Relaxed surfaces of SrHgP2Sn2 (P-3m1)

Miller indices refer to the conventional cell with roughly a = 4.0 Å, c = 11.8 Å. A slab's termination, or an adsorbate's site, needn't be the most stable one. Unless it was free, the lattice is the bulk crystal's, which may come from another functional.

A (0001) slab (1 Hg, 2 P, 2 Sn and 1 Sr atoms), relaxed in r2SCAN+rVV10 with the first 3 atoms held:
6
Lattice="4.1161 0 0 -2.0581 3.5647 0 0 0 24.0367" pbc="T T F"
Sr 0 0 10.953
P 0 2.376 12.89
Sn 2.058 1.188 14.207
Sn 0 2.376 7.66
P 2.058 1.188 9.017
Hg 0 0 16.628

A (0001) slab (2 Hg, 4 P, 4 Sn and 2 Sr atoms), relaxed in r2SCAN+rVV10:
12
Lattice="4.1161 0 0 0 7.1294 0 0 0 26.1669" pbc="T T F"
Hg 0 7.097 7.491
Sn 0 2.435 9.758
Sn 2.058 5.873 9.839
P 2.058 1.189 11.052
P 0 4.741 11.232
Sr 0 0.026 13.048
Sr 2.058 3.539 13.119
P 2.058 5.953 14.935
P 0 2.376 15.115
Sn 0 4.821 16.328
Sn 2.058 1.13 16.409
Hg 2.058 3.597 18.676

A (01-19) slab (10 Hg, 20 P, 20 Sn and 10 Sr atoms), relaxed in r2SCAN+rVV10 with the first 31 atoms held:
60
Lattice="4.1161 0 0 -2.0581 33.8407 0 0 0 30.2637" pbc="T T F"
Sn 0 16.806 12.237
Sr 0 6.759 12.296
P 0 1.637 12.62
Hg 2.058 25.369 12.864
P 2.058 15.26 13.107
Sr 2.058 10.138 13.431
Sn 2.058 20.185 13.371
Sn 2.058 0.091 13.49
P 2.058 5.016 13.754
Hg 0 28.748 13.998
P 0 18.64 14.241
Sn 0 23.565 14.505
Sn 0 3.471 14.625
Sr 0 13.518 14.565
P 0 8.396 14.889
Hg 2.058 32.128 15.132
P 2.058 22.019 15.375
Sn 2.058 26.944 15.639
Sr 2.058 16.897 15.699
Sn 2.058 6.85 15.759
P 2.058 11.775 16.023
Hg 2.058 1.667 16.266
P 0 25.399 16.509
Sr 0 20.277 16.833
Sn 0 30.324 16.773
Sn 0 10.23 16.893
P 0 15.155 17.157
Hg 0 5.046 17.4
P 2.058 28.778 17.643
Sn 2.058 13.609 18.027
Sr 2.058 23.656 17.967
Sn 0 3.181 7.747
P 2.058 1.737 8.669
Sn 2.058 6.688 8.824
Hg 0 15.915 9.1
P 0 5.175 9.737
Sr 0 0.017 9.965
Sn 0 10.058 9.954
Hg 2.058 18.558 10.208
P 2.058 8.522 10.87
Sr 2.058 3.415 11.111
Sn 2.058 13.442 11.062
Hg 0 22.07 11.469
P 0 32.131 11.537
P 0 11.895 11.981
Sn 2.058 30.849 12.618
Sn 2.058 33.408 17.646
P 2.058 18.521 18.279
P 0 32.125 18.725
Hg 2.058 8.533 18.938
Sn 0 16.977 19.195
Sr 0 26.999 19.153
P 0 21.894 19.392
Hg 0 11.209 19.993
Sn 2.058 20.359 20.308
Sr 2.058 30.399 20.297
P 2.058 25.238 20.527
Sn 0 23.726 21.44
P 0 28.678 21.595
Sn 2.058 27.235 22.517

A (01-16) slab (7 Hg, 14 P, 14 Sn and 7 Sr atoms), relaxed in r2SCAN+rVV10 with the first 18 atoms held:
42
Lattice="4.1161 0 0 0 23.9453 0 0 0 28.6917" pbc="T T F"
P 0 1.252 12.336
Sn 2.058 13.137 12.509
Sr 0 6.368 12.743
Hg 2.058 18.341 12.743
Sn 2.058 23.544 12.977
P 0 11.484 13.15
P 2.058 4.436 13.939
Sn 0 16.321 14.111
Sr 2.058 9.552 14.346
Hg 0 21.525 14.346
Sn 0 2.783 14.58
P 2.058 14.668 14.753
P 0 7.62 15.541
Sn 2.058 19.505 15.714
Hg 2.058 0.763 15.949
Sr 0 12.736 15.949
Sn 2.058 5.967 16.183
P 0 17.852 16.356
Sn 0 3.469 7.732
P 2.058 1.909 8.44
Sn 2.058 6.794 9.286
Hg 2.058 12.651 9.287
Sr 0 0.024 9.48
P 0 5.167 9.975
Hg 0 15.178 10.794
P 2.058 22.034 10.79
Sn 0 9.966 10.876
Sr 2.058 3.235 11.093
P 2.058 8.315 11.568
Sn 0 20.613 11.68
Sn 0 22.436 17.012
P 2.058 10.789 17.124
Sr 2.058 15.869 17.598
Sn 0 9.138 17.815
Hg 0 3.926 17.898
P 2.058 21.015 17.902
P 0 13.937 18.716
Sr 0 19.08 19.212
Hg 2.058 6.453 19.405
Sn 2.058 12.31 19.405
P 2.058 17.195 20.251
Sn 0 15.635 20.96

A (01-18) slab (9 Hg, 18 P, 18 Sn and 9 Sr atoms), relaxed in r2SCAN+rVV10 with the first 28 atoms held:
54
Lattice="4.1161 0 0 0 30.4823 0 0 0 29.8812" pbc="T T F"
P 0 11.8 12.289
Sr 0 6.67 12.422
Hg 0 21.911 12.422
P 0 1.539 12.555
Sn 0 16.712 12.736
Sn 2.058 30.445 13.367
P 2.058 15.135 13.548
Sr 2.058 10.005 13.682
Hg 2.058 25.246 13.682
P 2.058 4.874 13.815
Sn 2.058 20.047 13.996
Sn 0 3.297 14.627
P 0 18.47 14.808
Sr 0 13.34 14.941
Hg 0 28.581 14.941
P 0 8.209 15.074
Sn 0 23.382 15.255
Sn 2.058 6.632 15.886
P 2.058 21.805 16.067
Hg 2.058 1.433 16.2
Sr 2.058 16.675 16.2
P 2.058 11.544 16.333
Sn 2.058 26.717 16.514
Sn 0 9.967 17.145
P 0 25.14 17.326
Hg 0 4.768 17.459
Sr 0 20.009 17.459
P 0 14.879 17.592
Sn 0 3.262 7.745
P 2.058 1.785 8.611
Sn 2.058 6.725 8.949
Hg 0 15.897 9.582
Sr 0 0.017 9.843
P 0 5.18 9.806
Sn 0 10.046 10.197
Hg 2.058 18.493 10.758
Sr 2.058 3.371 11.114
P 2.058 8.481 11.06
P 2.058 28.716 11.35
Sn 2.058 13.388 11.438
Sn 0 27.394 12.381
Sn 0 29.768 17.5
Sn 2.058 13.291 18.444
P 2.058 28.445 18.532
P 2.058 18.199 18.821
Sr 2.058 23.308 18.767
Hg 2.058 8.187 19.123
Sn 0 16.634 19.684
Sr 0 26.663 20.038
P 0 21.499 20.075
Hg 0 10.782 20.299
Sn 2.058 19.954 20.932
P 2.058 24.895 21.27
Sn 0 23.418 22.136
